Relaxed crystal structures

PdCu (Pm-3m), relaxed in r2SCAN:
{"group": "Pm-3m", "cell": {"a": 2.98}, "sites": [["Pd", "1a", 0, 0, 0], ["Cu", "1b", 0.5, 0.5, 0.5]]}

PdZn (Pm-3m), relaxed in r2SCAN:
{"group": "Pm-3m", "cell": {"a": 3.031}, "sites": [["Pd", "1a", 0, 0, 0], ["Zn", "1b", 0.5, 0.5, 0.5]]}

PdAl (Pm-3m), relaxed in r2SCAN:
{"group": "Pm-3m", "cell": {"a": 3.051}, "sites": [["Pd", "1a", 0, 0, 0], ["Al", "1b", 0.5, 0.5, 0.5]]}

MnPd (P4/mmm), relaxed in r2SCAN:
{"group": "P4/mmm", "cell": {"a": 2.847, "c": 3.626}, "sites": [["Mn", "1a", 0, 0, 0], ["Pd", "1d", 0.5, 0.5, 0.5]]}

Pd3Tl (Pm-3m), relaxed in r2SCAN:
{"group": "Pm-3m", "cell": {"a": 4.046}, "sites": [["Pd", "3c", 0, 0.5, 0.5], ["Tl", "1a", 0, 0, 0]]}

FePd3 (Pm-3m), relaxed in r2SCAN:
{"group": "Pm-3m", "cell": {"a": 3.861}, "sites": [["Pd", "3c", 0, 0.5, 0.5], ["Fe", "1a", 0, 0, 0]]}

PdAu (Pm-3m), relaxed in r2SCAN:
{"group": "Pm-3m", "cell": {"a": 3.193}, "sites": [["Pd", "1a", 0, 0, 0], ["Au", "1b", 0.5, 0.5, 0.5]]}

PdAu (I41/amd), relaxed in r2SCAN:
{"group": "I4_1/amd", "origin": 1, "cell": {"a": 4.006, "c": 8.068}, "sites": [["Pd", "4a", 0, 0, 0], ["Au", "4b", 0, 0, 0.5]]}
